Relaxed structures from a DFT study of these cases:
- a 2-atom Ti cluster on bare GaN(10-10)
- a single Ti adatom on bare GaN(10-10)
- a 3-atom Ti cluster on bare GaN(10-10)
- a 4-atom Ti cluster on bare GaN(10-10)
- a 5-atom Ti cluster on bare GaN(10-10)
- a 6-atom Ti cluster on bare GaN(10-10)

They can include metastable forms and reference structures, such as a clean host or a free molecule. Learned potentials proposed many of the starting structures, and made any amorphous part.

A slab (Ga48N48Ti5, net moment 1.9 μB), relaxed in rev-vdW-DF2 with the first 48 atoms held:
101
Lattice="10.8451 0 0 -4.9375 9.0948 0 0 0 27.6" pbc="T T F"
N 8.517 0.959 2
N 0.464 2.475 2
N 3.256 3.991 2
N 6.048 5.507 2
N -2.005 7.022 2
N 0.787 8.538 2
Ga 1.319 0.9 2.248
Ga 4.111 2.416 2.248
Ga 6.903 3.932 2.248
Ga -1.15 5.448 2.248
Ga 1.642 6.964 2.248
Ga 4.434 8.479 2.248
Ga 6.825 0.746 2.797
Ga -1.228 2.262 2.797
Ga 1.564 3.778 2.797
Ga 4.356 5.293 2.797
Ga -3.697 6.809 2.797
Ga -0.904 8.325 2.797
N 3.105 0.939 2.882
N 5.898 2.455 2.882
N -2.156 3.97 2.882
N 0.637 5.486 2.882
N 3.429 7.002 2.882
N -4.624 8.518 2.882
N 7.118 0.207 4.729
N -0.935 1.723 4.729
N 1.857 3.238 4.729
N 4.649 4.754 4.729
N -3.404 6.27 4.729
N -0.612 7.786 4.729
Ga -0.011 0.02 4.779
Ga 2.781 1.536 4.779
Ga 5.573 3.052 4.779
Ga -2.48 4.567 4.779
Ga 0.312 6.083 4.779
Ga 3.105 7.599 4.779
N 1.699 0.199 5.649
Ga 8.215 1.514 5.622
N 4.491 1.715 5.649
Ga 0.162 3.03 5.622
N 7.284 3.231 5.649
Ga 2.955 4.546 5.622
N -0.77 4.747 5.649
Ga 5.747 6.062 5.622
N 2.023 6.263 5.649
Ga -2.306 7.578 5.622
N 4.815 7.778 5.649
Ga 0.486 9.093 5.622
Ga 1.4 0.75 7.497
N 8.497 0.958 7.511
Ga 4.205 2.292 7.535
N 0.475 2.455 7.473
Ga 6.943 3.775 7.523
N 3.268 4.007 7.511
Ga -1.09 5.337 7.459
N 6.034 5.508 7.508
Ga 1.752 6.844 7.523
N -2.016 7.043 7.489
Ga 4.487 8.333 7.535
N 0.794 8.551 7.508
N -2.139 3.969 8.342
N 0.629 5.471 8.341
N 3.083 0.967 8.447
Ga -1.204 2.264 8.404
Ga 1.549 3.759 8.403
Ga 7.129 6.824 8.431
Ga -0.907 8.35 8.432
N -4.636 8.552 8.446
Ga 6.799 0.762 8.478
N 5.871 2.491 8.546
Ga 4.357 5.324 8.478
N 3.412 7.044 8.546
Ga -2.419 4.514 10.133
Ga 0.325 6.003 10.133
N 7.447 6.2 10.236
N -0.556 7.743 10.237
Ga 10.786 0.08 10.254
Ga 2.757 1.609 10.255
N -0.916 1.809 10.294
N 1.774 3.269 10.294
N 7.122 0.237 10.393
N 4.622 4.767 10.393
Ga 5.543 3.024 10.508
Ga 3.144 7.61 10.508
Ga 8.181 1.703 11.007
Ga 2.815 4.678 11.007
Ga -2.289 7.545 11.16
N 1.674 0.246 11.331
N 7.331 3.352 11.306
N 1.896 6.289 11.306
N 4.364 1.701 11.362
N -0.947 5.074 11.406
Ga 5.756 6.012 11.435
N 4.896 7.878 11.362
Ga 0.522 9.059 11.435
Ga 0.183 2.993 11.773
Ti -2.744 5.354 12.518
Ti -0.203 6.735 12.517
Ti 3.229 0.54 12.709
Ti -4.358 8.197 12.709
Ti -2.178 7.343 13.9

A slab (Ga48N48Ti6, net moment 4 μB), relaxed in r2SCAN+rVV10 with the first 48 atoms held:
102
Lattice="10.8451 0 0 -4.9375 9.0948 0 0 0 27.6" pbc="T T F"
N 8.517 0.959 2
N 0.464 2.475 2
N 3.256 3.991 2
N 6.048 5.507 2
N -2.005 7.022 2
N 0.787 8.538 2
Ga 1.319 0.9 2.248
Ga 4.111 2.416 2.248
Ga 6.903 3.932 2.248
Ga -1.15 5.448 2.248
Ga 1.642 6.964 2.248
Ga 4.434 8.479 2.248
Ga 6.825 0.746 2.797
Ga -1.228 2.262 2.797
Ga 1.564 3.778 2.797
Ga 4.356 5.293 2.797
Ga -3.697 6.809 2.797
Ga -0.904 8.325 2.797
N 3.105 0.939 2.882
N 5.898 2.455 2.882
N -2.156 3.97 2.882
N 0.637 5.486 2.882
N 3.429 7.002 2.882
N -4.624 8.518 2.882
N 7.118 0.207 4.729
N -0.935 1.723 4.729
N 1.857 3.238 4.729
N 4.649 4.754 4.729
N -3.404 6.27 4.729
N -0.612 7.786 4.729
Ga -0.011 0.02 4.779
Ga 2.781 1.536 4.779
Ga 5.573 3.052 4.779
Ga -2.48 4.567 4.779
Ga 0.312 6.083 4.779
Ga 3.105 7.599 4.779
N 1.699 0.199 5.649
Ga 8.215 1.514 5.622
N 4.491 1.715 5.649
Ga 0.162 3.03 5.622
N 7.284 3.231 5.649
Ga 2.955 4.546 5.622
N -0.77 4.747 5.649
Ga 5.747 6.062 5.622
N 2.023 6.263 5.649
Ga -2.306 7.578 5.622
N 4.815 7.778 5.649
Ga 0.486 9.093 5.622
Ga 1.435 0.802 7.489
N 8.521 0.975 7.464
Ga 4.147 2.29 7.496
N 0.48 2.498 7.508
Ga 6.975 3.799 7.468
N 3.233 4.006 7.495
Ga -1.065 5.313 7.494
N 6.037 5.491 7.465
Ga 1.695 6.813 7.516
N -1.983 7.036 7.493
Ga 4.484 8.353 7.455
N 0.765 8.528 7.47
Ga 6.8 0.765 8.344
N 5.88 2.48 8.344
Ga 7.138 6.789 8.339
N -4.608 8.502 8.26
Ga -1.223 2.271 8.413
N 8.672 3.978 8.387
Ga 4.338 5.322 8.417
N 3.424 7.031 8.371
Ga -0.898 8.375 8.444
N 3.095 0.992 8.496
Ga 1.57 3.802 8.501
N 0.593 5.506 8.461
Ga -4.863 9.054 10.021
N 7.087 0.185 10.113
Ga 5.514 3.083 10.11
N 9.953 1.639 10.232
Ga -2.481 4.585 10.187
N 4.656 4.785 10.237
N 7.432 6.275 10.213
Ga 3.113 7.634 10.185
Ga 0.181 6.025 10.319
N -0.63 7.819 10.349
Ga 2.829 1.573 10.442
N 1.907 3.292 10.374
Ga -2.426 7.732 10.927
N 1.952 6.339 11.027
Ga 8.17 1.386 11.138
N 4.859 7.883 11.109
N 1.597 0.24 11.206
N 7.255 3.266 11.187
N 4.606 1.783 11.266
Ga 0.229 3.043 11.338
N -0.893 4.695 11.269
Ga 3.045 4.612 11.429
Ga 5.866 5.891 11.406
Ga 0.629 9.041 11.413
Ti 10.376 0.737 12.399
Ti 6.04 2.388 12.555
Ti 8.812 3.476 12.67
Ti 1.91 6.699 12.838
Ti 4.428 7.436 12.877
Ti 7.595 0.335 13.508

A slab (Ga48N48Ti6, net moment 8 μB), relaxed in r2SCAN+rVV10 with the first 48 atoms held:
102
Lattice="10.8451 0 0 -4.9375 9.0948 0 0 0 27.6" pbc="T T F"
N 8.517 0.959 2
N 0.464 2.475 2
N 3.256 3.991 2
N 6.048 5.507 2
N -2.005 7.022 2
N 0.787 8.538 2
Ga 1.319 0.9 2.248
Ga 4.111 2.416 2.248
Ga 6.903 3.932 2.248
Ga -1.15 5.448 2.248
Ga 1.642 6.964 2.248
Ga 4.434 8.479 2.248
Ga 6.825 0.746 2.797
Ga -1.228 2.262 2.797
Ga 1.564 3.778 2.797
Ga 4.356 5.293 2.797
Ga -3.697 6.809 2.797
Ga -0.904 8.325 2.797
N 3.105 0.939 2.882
N 5.898 2.455 2.882
N -2.156 3.97 2.882
N 0.637 5.486 2.882
N 3.429 7.002 2.882
N -4.624 8.518 2.882
N 7.118 0.207 4.729
N -0.935 1.723 4.729
N 1.857 3.238 4.729
N 4.649 4.754 4.729
N -3.404 6.27 4.729
N -0.612 7.786 4.729
Ga -0.011 0.02 4.779
Ga 2.781 1.536 4.779
Ga 5.573 3.052 4.779
Ga -2.48 4.567 4.779
Ga 0.312 6.083 4.779
Ga 3.105 7.599 4.779
N 1.699 0.199 5.649
Ga 8.215 1.514 5.622
N 4.491 1.715 5.649
Ga 0.162 3.03 5.622
N 7.284 3.231 5.649
Ga 2.955 4.546 5.622
N -0.77 4.747 5.649
Ga 5.747 6.062 5.622
N 2.023 6.263 5.649
Ga -2.306 7.578 5.622
N 4.815 7.778 5.649
Ga 0.486 9.093 5.622
Ga 1.402 0.785 7.472
N 8.499 0.968 7.479
Ga 4.206 2.298 7.501
N 0.461 2.485 7.469
Ga 6.963 3.804 7.496
N 3.265 3.998 7.484
Ga -1.09 5.331 7.474
N 6.04 5.51 7.479
Ga 1.705 6.828 7.482
N -2.017 7.031 7.478
Ga 4.486 8.35 7.472
N 0.782 8.541 7.479
N -4.634 8.541 8.326
Ga 6.8 0.768 8.42
N 3.116 0.959 8.384
Ga -1.246 2.296 8.391
Ga 1.563 3.787 8.398
N -2.168 4.014 8.398
N 0.611 5.489 8.391
Ga 7.126 6.827 8.405
N 3.414 6.998 8.37
Ga -0.91 8.326 8.416
N 5.898 2.493 8.459
Ga 4.368 5.285 8.452
Ga -0.022 0.059 10.097
N 7.067 0.172 10.236
Ga 2.845 1.551 10.189
N -0.933 1.742 10.19
N 1.883 3.241 10.218
Ga -2.5 4.625 10.185
Ga 0.311 6.024 10.205
N 7.399 6.288 10.249
Ga 3.055 7.569 10.161
N -0.63 7.729 10.235
Ga 5.669 3.035 10.341
N 4.703 4.731 10.294
N 1.68 0.21 11.01
N 4.774 7.865 10.983
N 2.037 6.195 11.102
N 4.535 1.664 11.217
Ga 8.303 1.222 11.295
Ga 0.322 2.844 11.329
N 7.401 3.26 11.275
N -0.825 4.757 11.329
Ga -2.33 7.544 11.3
Ga 3.033 4.434 11.367
Ga 5.767 6.014 11.382
Ga 0.509 8.904 11.408
Ti 8.812 3.418 12.524
Ti 1.346 0.585 12.777
Ti 3.766 2.251 12.846
Ti -0.779 6.048 12.847
Ti 1.87 6.899 12.84
Ti 4.747 8.058 12.788

A slab (Ga48N48Ti6, net moment 6 μB), relaxed in r2SCAN+rVV10 with the first 48 atoms held:
102
Lattice="10.8451 0 0 -4.9375 9.0948 0 0 0 27.6" pbc="T T F"
N 8.517 0.959 2
N 0.464 2.475 2
N 3.256 3.991 2
N 6.048 5.507 2
N -2.005 7.022 2
N 0.787 8.538 2
Ga 1.319 0.9 2.248
Ga 4.111 2.416 2.248
Ga 6.903 3.932 2.248
Ga -1.15 5.448 2.248
Ga 1.642 6.964 2.248
Ga 4.434 8.479 2.248
Ga 6.825 0.746 2.797
Ga -1.228 2.262 2.797
Ga 1.564 3.778 2.797
Ga 4.356 5.293 2.797
Ga -3.697 6.809 2.797
Ga -0.904 8.325 2.797
N 3.105 0.939 2.882
N 5.898 2.455 2.882
N -2.156 3.97 2.882
N 0.637 5.486 2.882
N 3.429 7.002 2.882
N -4.624 8.518 2.882
N 7.118 0.207 4.729
N -0.935 1.723 4.729
N 1.857 3.238 4.729
N 4.649 4.754 4.729
N -3.404 6.27 4.729
N -0.612 7.786 4.729
Ga -0.011 0.02 4.779
Ga 2.781 1.536 4.779
Ga 5.573 3.052 4.779
Ga -2.48 4.567 4.779
Ga 0.312 6.083 4.779
Ga 3.105 7.599 4.779
N 1.699 0.199 5.649
Ga 8.215 1.514 5.622
N 4.491 1.715 5.649
Ga 0.162 3.03 5.622
N 7.284 3.231 5.649
Ga 2.955 4.546 5.622
N -0.77 4.747 5.649
Ga 5.747 6.062 5.622
N 2.023 6.263 5.649
Ga -2.306 7.578 5.622
N 4.815 7.778 5.649
Ga 0.486 9.093 5.622
Ga 1.374 0.749 7.516
N 8.538 0.972 7.491
Ga 4.162 2.289 7.458
N 0.442 2.463 7.468
Ga 7.017 3.832 7.491
N 3.262 4.006 7.466
Ga -1.113 5.323 7.497
N 6.066 5.529 7.506
Ga 1.712 6.829 7.468
N -2.026 7.04 7.495
Ga 4.519 8.346 7.49
N 0.775 8.523 7.465
Ga 6.812 0.73 8.334
N 5.911 2.441 8.268
Ga 1.537 3.796 8.336
N 0.621 5.51 8.345
N 3.1 0.97 8.379
Ga -1.225 2.313 8.436
Ga 4.367 5.301 8.412
N 3.414 7.008 8.381
Ga -0.922 8.353 8.422
N -2.166 4.023 8.494
Ga -3.69 6.834 8.496
N 6.177 8.537 8.457
Ga 5.662 2.983 10.039
N 1.815 3.221 10.115
Ga 0.259 6.104 10.119
N 7.11 0.214 10.203
Ga 2.789 1.572 10.196
N 4.7 4.669 10.233
Ga 3.102 7.623 10.169
N -0.599 7.809 10.241
N 9.892 1.751 10.34
Ga 5.766 9.057 10.311
Ga -2.436 4.607 10.441
N -3.351 6.33 10.365
Ga 8.097 1.667 10.925
N 1.62 0.283 11.026
N 4.526 1.82 11.124
Ga 2.915 4.441 11.084
N 7.189 3.268 11.208
N 2.011 6.288 11.172
N -0.662 4.816 11.264
N 4.682 7.74 11.267
Ga 0.277 2.985 11.387
Ga 5.843 6.098 11.372
Ga -2.213 7.636 11.43
Ga 0.62 8.904 11.401
Ti 5.072 3.805 12.399
Ti 0.776 5.398 12.597
Ti 3.556 6.529 12.623
Ti 1.602 0.579 12.845
Ti 4.141 1.342 12.895
Ti 2.393 3.324 13.519

A slab (Ga48N48Ti6, net moment 4 μB), relaxed in r2SCAN+rVV10 with the first 48 atoms held:
102
Lattice="10.8451 0 0 -4.9375 9.0948 0 0 0 27.6" pbc="T T F"
N 8.517 0.959 2
N 0.464 2.475 2
N 3.256 3.991 2
N 6.048 5.507 2
N -2.005 7.022 2
N 0.787 8.538 2
Ga 1.319 0.9 2.248
Ga 4.111 2.416 2.248
Ga 6.903 3.932 2.248
Ga -1.15 5.448 2.248
Ga 1.642 6.964 2.248
Ga 4.434 8.479 2.248
Ga 6.825 0.746 2.797
Ga -1.228 2.262 2.797
Ga 1.564 3.778 2.797
Ga 4.356 5.293 2.797
Ga -3.697 6.809 2.797
Ga -0.904 8.325 2.797
N 3.105 0.939 2.882
N 5.898 2.455 2.882
N -2.156 3.97 2.882
N 0.637 5.486 2.882
N 3.429 7.002 2.882
N -4.624 8.518 2.882
N 7.118 0.207 4.729
N -0.935 1.723 4.729
N 1.857 3.238 4.729
N 4.649 4.754 4.729
N -3.404 6.27 4.729
N -0.612 7.786 4.729
Ga -0.011 0.02 4.779
Ga 2.781 1.536 4.779
Ga 5.573 3.052 4.779
Ga -2.48 4.567 4.779
Ga 0.312 6.083 4.779
Ga 3.105 7.599 4.779
N 1.699 0.199 5.649
Ga 8.215 1.514 5.622
N 4.491 1.715 5.649
Ga 0.162 3.03 5.622
N 7.284 3.231 5.649
Ga 2.955 4.546 5.622
N -0.77 4.747 5.649
Ga 5.747 6.062 5.622
N 2.023 6.263 5.649
Ga -2.306 7.578 5.622
N 4.815 7.778 5.649
Ga 0.486 9.093 5.622
Ga 1.385 0.758 7.489
N 8.538 0.972 7.468
Ga 4.185 2.285 7.464
N 0.442 2.465 7.492
Ga 6.986 3.831 7.496
N 3.273 3.991 7.464
Ga -1.129 5.299 7.491
N 6.044 5.531 7.493
Ga 1.721 6.854 7.457
N -2.031 7.023 7.511
Ga 4.531 8.352 7.515
N 0.77 8.543 7.468
Ga 6.825 0.777 8.345
N 5.885 2.48 8.344
Ga 1.583 3.782 8.336
N 0.637 5.469 8.267
N 3.11 0.956 8.381
Ga 9.573 2.282 8.44
Ga 4.338 5.325 8.421
N 3.407 7.023 8.37
Ga -0.912 8.323 8.425
N 8.651 4.004 8.492
Ga 7.12 6.816 8.49
N -4.614 8.567 8.454
Ga 0.335 5.984 10.037
N 7.167 0.227 10.113
Ga 5.565 3.111 10.109
Ga 2.775 1.568 10.161
N 1.854 3.255 10.209
N 4.608 4.755 10.24
Ga 3.075 7.606 10.192
Ga 0.102 0.101 10.307
N -0.951 1.758 10.345
N -0.562 7.705 10.252
Ga 8.309 4.536 10.429
N 7.356 6.238 10.354
Ga 0.097 3.217 10.927
N 4.812 7.863 11.005
N 1.928 6.276 11.105
Ga 0.653 9.053 11.15
N 4.476 1.736 11.188
N -0.751 4.856 11.213
N 1.815 0.288 11.259
N 7.15 3.168 11.268
Ga -2.396 7.493 11.334
Ga 8.197 1.341 11.438
Ga 3.017 4.368 11.417
Ga 5.634 6.006 11.432
Ti -0.103 6.878 12.411
Ti 3.405 0.533 12.57
Ti 5.883 2.35 12.57
Ti 4.513 8.098 12.816
Ti 2.533 6.437 12.895
Ti 1.815 8.959 13.563

A slab (Ga48N48Ti6, net moment 2 μB), relaxed in r2SCAN+rVV10 with the first 48 atoms held:
102
Lattice="10.8451 0 0 -4.9375 9.0948 0 0 0 27.6" pbc="T T F"
N 8.517 0.959 2
N 0.464 2.475 2
N 3.256 3.991 2
N 6.048 5.507 2
N -2.005 7.022 2
N 0.787 8.538 2
Ga 1.319 0.9 2.248
Ga 4.111 2.416 2.248
Ga 6.903 3.932 2.248
Ga -1.15 5.448 2.248
Ga 1.642 6.964 2.248
Ga 4.434 8.479 2.248
Ga 6.825 0.746 2.797
Ga -1.228 2.262 2.797
Ga 1.564 3.778 2.797
Ga 4.356 5.293 2.797
Ga -3.697 6.809 2.797
Ga -0.904 8.325 2.797
N 3.105 0.939 2.882
N 5.898 2.455 2.882
N -2.156 3.97 2.882
N 0.637 5.486 2.882
N 3.429 7.002 2.882
N -4.624 8.518 2.882
N 7.118 0.207 4.729
N -0.935 1.723 4.729
N 1.857 3.238 4.729
N 4.649 4.754 4.729
N -3.404 6.27 4.729
N -0.612 7.786 4.729
Ga -0.011 0.02 4.779
Ga 2.781 1.536 4.779
Ga 5.573 3.052 4.779
Ga -2.48 4.567 4.779
Ga 0.312 6.083 4.779
Ga 3.105 7.599 4.779
N 1.699 0.199 5.649
Ga 8.215 1.514 5.622
N 4.491 1.715 5.649
Ga 0.162 3.03 5.622
N 7.284 3.231 5.649
Ga 2.955 4.546 5.622
N -0.77 4.747 5.649
Ga 5.747 6.062 5.622
N 2.023 6.263 5.649
Ga -2.306 7.578 5.622
N 4.815 7.778 5.649
Ga 0.486 9.093 5.622
Ga 1.36 0.741 7.483
N 8.501 0.962 7.494
Ga 4.192 2.288 7.465
N 0.446 2.465 7.464
Ga 6.972 3.792 7.509
N 3.26 3.995 7.455
Ga -1.087 5.33 7.5
N 6.052 5.51 7.478
Ga 1.713 6.866 7.464
N -2.015 7.033 7.49
Ga 4.528 8.365 7.498
N 0.794 8.563 7.487
N 3.106 0.929 8.312
Ga 1.522 3.852 8.281
Ga 9.605 2.248 8.421
N 5.865 2.454 8.417
N -2.159 3.981 8.411
Ga 4.351 5.313 8.386
N 0.637 5.554 8.371
Ga 7.136 6.828 8.437
N 3.425 7.031 8.36
Ga -0.882 8.304 8.447
Ga 6.814 0.757 8.469
N 6.204 8.541 8.472
Ga 2.679 1.554 10.009
N 1.769 3.287 10.087
Ga 3.124 7.634 10.142
Ga 5.533 2.982 10.249
Ga -2.472 4.588 10.229
N 4.661 4.707 10.179
Ga 0.477 6.111 10.247
N 9.921 1.608 10.254
N -3.409 6.286 10.268
N -0.526 7.768 10.261
N 7.106 0.219 10.352
Ga 5.927 8.978 10.4
N -0.647 4.72 11.016
Ti 0.19 2.945 11.136
N 7.26 3.189 11.065
N 1.799 0.245 11.202
N 2.227 6.143 11.158
N 4.087 2.115 11.259
Ti 3.115 4.196 11.252
N 4.756 7.676 11.263
Ga 8.28 1.47 11.379
Ga 5.834 5.895 11.365
Ga -2.159 7.402 11.429
Ga 0.505 8.954 11.547
Ti 2.953 1.118 12.479
Ti 3.552 6.655 12.488
Ti -1.137 5.082 12.806
Ti 7.496 3.687 12.86
Ga 1.407 3.047 13.464
Ga -1.131 2.614 13.629

A slab (Ga48N48Ti6, net moment 7.5 μB), relaxed in PBEsol with the first 48 atoms held:
102
Lattice="10.8451 0 0 -4.9375 9.0948 0 0 0 27.6" pbc="T T F"
N 8.517 0.959 2
N 0.464 2.475 2
N 3.256 3.991 2
N 6.048 5.507 2
N -2.005 7.022 2
N 0.787 8.538 2
Ga 1.319 0.9 2.248
Ga 4.111 2.416 2.248
Ga 6.903 3.932 2.248
Ga -1.15 5.448 2.248
Ga 1.642 6.964 2.248
Ga 4.434 8.479 2.248
Ga 6.825 0.746 2.797
Ga -1.228 2.262 2.797
Ga 1.564 3.778 2.797
Ga 4.356 5.293 2.797
Ga -3.697 6.809 2.797
Ga -0.904 8.325 2.797
N 3.105 0.939 2.882
N 5.898 2.455 2.882
N -2.156 3.97 2.882
N 0.637 5.486 2.882
N 3.429 7.002 2.882
N -4.624 8.518 2.882
N 7.118 0.207 4.729
N -0.935 1.723 4.729
N 1.857 3.238 4.729
N 4.649 4.754 4.729
N -3.404 6.27 4.729
N -0.612 7.786 4.729
Ga -0.011 0.02 4.779
Ga 2.781 1.536 4.779
Ga 5.573 3.052 4.779
Ga -2.48 4.567 4.779
Ga 0.312 6.083 4.779
Ga 3.105 7.599 4.779
N 1.699 0.199 5.649
Ga 8.215 1.514 5.622
N 4.491 1.715 5.649
Ga 0.162 3.03 5.622
N 7.284 3.231 5.649
Ga 2.955 4.546 5.622
N -0.77 4.747 5.649
Ga 5.747 6.062 5.622
N 2.023 6.263 5.649
Ga -2.306 7.578 5.622
N 4.815 7.778 5.649
Ga 0.486 9.093 5.622
Ga 1.402 0.786 7.476
N 8.498 0.968 7.481
Ga 4.206 2.3 7.507
N 0.461 2.486 7.471
Ga 6.961 3.803 7.496
N 3.264 4.002 7.489
Ga -1.088 5.331 7.479
N 6.037 5.509 7.483
Ga 1.704 6.828 7.487
N -2.016 7.033 7.482
Ga 4.487 8.35 7.475
N 0.783 8.543 7.483
N -4.633 8.539 8.332
Ga 6.801 0.77 8.427
N 3.116 0.96 8.394
Ga -1.243 2.288 8.398
Ga 1.562 3.79 8.406
N -2.168 4.008 8.398
N 0.609 5.493 8.405
Ga 7.125 6.826 8.407
N 3.416 6.998 8.378
Ga -0.908 8.328 8.425
N 5.897 2.495 8.468
Ga 4.369 5.282 8.469
Ga -0.01 0.044 10.113
N 7.069 0.184 10.249
Ga 2.842 1.545 10.204
N -0.926 1.726 10.196
N 1.884 3.24 10.225
Ga 8.318 4.617 10.178
Ga 0.297 6.034 10.226
Ga 3.051 7.583 10.164
N -0.624 7.74 10.249
N 4.705 4.724 10.316
N 7.391 6.288 10.253
Ga 5.684 3.036 10.358
N 1.696 0.182 11.021
N 4.773 7.853 10.993
N 2.049 6.18 11.09
N 4.539 1.664 11.229
Ga 8.319 1.227 11.334
Ga 0.333 2.812 11.334
N 7.415 3.247 11.294
N -0.832 4.754 11.311
Ga -2.311 7.51 11.322
Ga 3.051 4.392 11.4
Ga 5.776 6.003 11.418
Ga 0.535 8.884 11.438
Ti 8.869 3.469 12.498
Ti 1.435 0.665 12.761
Ti 3.784 2.16 12.849
Ti 1.902 6.805 12.806
Ti 4.625 8.047 12.768
Ti -0.896 5.902 12.876

A slab (Ga48N48Ti6, net moment 7.5 μB), relaxed in rev-vdW-DF2 with the first 48 atoms held:
102
Lattice="10.8451 0 0 -4.9375 9.0948 0 0 0 27.6" pbc="T T F"
N 8.517 0.959 2
N 0.464 2.475 2
N 3.256 3.991 2
N 6.048 5.507 2
N -2.005 7.022 2
N 0.787 8.538 2
Ga 1.319 0.9 2.248
Ga 4.111 2.416 2.248
Ga 6.903 3.932 2.248
Ga -1.15 5.448 2.248
Ga 1.642 6.964 2.248
Ga 4.434 8.479 2.248
Ga 6.825 0.746 2.797
Ga -1.228 2.262 2.797
Ga 1.564 3.778 2.797
Ga 4.356 5.293 2.797
Ga -3.697 6.809 2.797
Ga -0.904 8.325 2.797
N 3.105 0.939 2.882
N 5.898 2.455 2.882
N -2.156 3.97 2.882
N 0.637 5.486 2.882
N 3.429 7.002 2.882
N -4.624 8.518 2.882
N 7.118 0.207 4.729
N -0.935 1.723 4.729
N 1.857 3.238 4.729
N 4.649 4.754 4.729
N -3.404 6.27 4.729
N -0.612 7.786 4.729
Ga -0.011 0.02 4.779
Ga 2.781 1.536 4.779
Ga 5.573 3.052 4.779
Ga -2.48 4.567 4.779
Ga 0.312 6.083 4.779
Ga 3.105 7.599 4.779
N 1.699 0.199 5.649
Ga 8.215 1.514 5.622
N 4.491 1.715 5.649
Ga 0.162 3.03 5.622
N 7.284 3.231 5.649
Ga 2.955 4.546 5.622
N -0.77 4.747 5.649
Ga 5.747 6.062 5.622
N 2.023 6.263 5.649
Ga -2.306 7.578 5.622
N 4.815 7.778 5.649
Ga 0.486 9.093 5.622
Ga 1.403 0.784 7.492
N 8.499 0.969 7.495
Ga 4.203 2.297 7.523
N 0.461 2.489 7.487
Ga 6.963 3.799 7.513
N 3.26 4.003 7.506
Ga -1.085 5.328 7.497
N 6.037 5.509 7.497
Ga 1.704 6.825 7.506
N -2.014 7.034 7.496
Ga 4.488 8.347 7.491
N 0.782 8.545 7.498
N 3.112 0.961 8.43
Ga -1.24 2.283 8.433
Ga 1.562 3.787 8.446
N -2.167 4.007 8.432
N 0.608 5.495 8.448
Ga 7.13 6.822 8.44
N 3.415 6.999 8.412
N -4.633 8.538 8.365
Ga 6.805 0.766 8.462
N 5.895 2.493 8.498
Ga 4.37 5.28 8.5
Ga -0.906 8.325 8.462
Ga -0.009 0.036 10.156
Ga 2.834 1.547 10.248
N -0.926 1.725 10.243
Ga 8.323 4.616 10.222
Ga 3.056 7.577 10.211
N 7.074 0.188 10.296
N 1.875 3.245 10.282
Ga 0.295 6.036 10.283
N 7.396 6.294 10.297
N -0.625 7.752 10.3
Ga 5.672 3.042 10.391
N 4.695 4.733 10.36
N 1.688 0.194 11.109
N 4.766 7.866 11.079
N 2.038 6.203 11.187
N 4.525 1.679 11.299
Ga 8.325 1.224 11.409
Ga 0.322 2.803 11.42
N 7.39 3.267 11.353
N -0.843 4.762 11.403
Ga -2.302 7.502 11.404
Ga 3.047 4.4 11.476
Ga 5.792 5.984 11.504
Ga 0.542 8.894 11.508
Ti 8.815 3.484 12.591
Ti 1.391 0.65 12.857
Ti 3.819 2.196 12.937
Ti 1.878 6.861 12.909
Ti 4.671 8.043 12.872
Ti -0.902 5.891 12.995

A slab (Ga48N48Ti6, net moment 2 μB), relaxed in PBEsol with the first 48 atoms held:
102
Lattice="10.8451 0 0 -4.9375 9.0948 0 0 0 27.6" pbc="T T F"
N 8.517 0.959 2
N 0.464 2.475 2
N 3.256 3.991 2
N 6.048 5.507 2
N -2.005 7.022 2
N 0.787 8.538 2
Ga 1.319 0.9 2.248
Ga 4.111 2.416 2.248
Ga 6.903 3.932 2.248
Ga -1.15 5.448 2.248
Ga 1.642 6.964 2.248
Ga 4.434 8.479 2.248
Ga 6.825 0.746 2.797
Ga -1.228 2.262 2.797
Ga 1.564 3.778 2.797
Ga 4.356 5.293 2.797
Ga -3.697 6.809 2.797
Ga -0.904 8.325 2.797
N 3.105 0.939 2.882
N 5.898 2.455 2.882
N -2.156 3.97 2.882
N 0.637 5.486 2.882
N 3.429 7.002 2.882
N -4.624 8.518 2.882
N 7.118 0.207 4.729
N -0.935 1.723 4.729
N 1.857 3.238 4.729
N 4.649 4.754 4.729
N -3.404 6.27 4.729
N -0.612 7.786 4.729
Ga -0.011 0.02 4.779
Ga 2.781 1.536 4.779
Ga 5.573 3.052 4.779
Ga -2.48 4.567 4.779
Ga 0.312 6.083 4.779
Ga 3.105 7.599 4.779
N 1.699 0.199 5.649
Ga 8.215 1.514 5.622
N 4.491 1.715 5.649
Ga 0.162 3.03 5.622
N 7.284 3.231 5.649
Ga 2.955 4.546 5.622
N -0.77 4.747 5.649
Ga 5.747 6.062 5.622
N 2.023 6.263 5.649
Ga -2.306 7.578 5.622
N 4.815 7.778 5.649
Ga 0.486 9.093 5.622
Ga 1.37 0.748 7.517
N 8.539 0.97 7.499
Ga 4.16 2.29 7.459
N 0.431 2.457 7.458
Ga 7.022 3.838 7.493
N 3.264 4.013 7.473
Ga -1.11 5.326 7.501
N 6.057 5.531 7.523
Ga 1.715 6.829 7.474
N -2.024 7.04 7.496
Ga 4.519 8.343 7.498
N 0.78 8.523 7.47
Ga 6.816 0.728 8.348
N 5.918 2.442 8.258
Ga 1.526 3.795 8.316
N 3.103 0.957 8.364
N 0.62 5.518 8.363
N 3.412 7.009 8.409
Ga -0.916 8.349 8.432
Ga -1.222 2.308 8.453
N -2.158 4.024 8.503
Ga 4.362 5.297 8.453
Ga -3.686 6.839 8.499
N 6.173 8.538 8.473
Ga 5.681 2.96 10.034
N 1.779 3.169 10.06
Ga 0.262 6.13 10.141
N 7.091 0.233 10.239
Ga 2.796 1.554 10.181
Ga 3.079 7.645 10.19
N 4.684 4.635 10.282
N -0.586 7.833 10.263
Ga 5.759 9.065 10.331
N 9.889 1.758 10.369
Ga -2.411 4.608 10.444
N -3.31 6.343 10.359
N 1.624 0.269 11.028
Ga 8.092 1.686 10.95
N 4.534 1.818 11.09
Ga 2.826 4.344 11.109
N 7.187 3.3 11.226
N 2.035 6.279 11.217
N -0.633 4.825 11.3
N 4.671 7.734 11.303
Ga 0.338 2.954 11.437
Ga 5.937 6.166 11.418
Ga -2.182 7.641 11.479
Ga 0.561 8.988 11.465
Ti 5.018 3.973 12.278
Ti 3.589 6.457 12.539
Ti 0.8 5.368 12.578
Ti 1.645 0.673 12.812
Ti 4.014 1.559 12.88
Ti 2.4 3.53 13.509
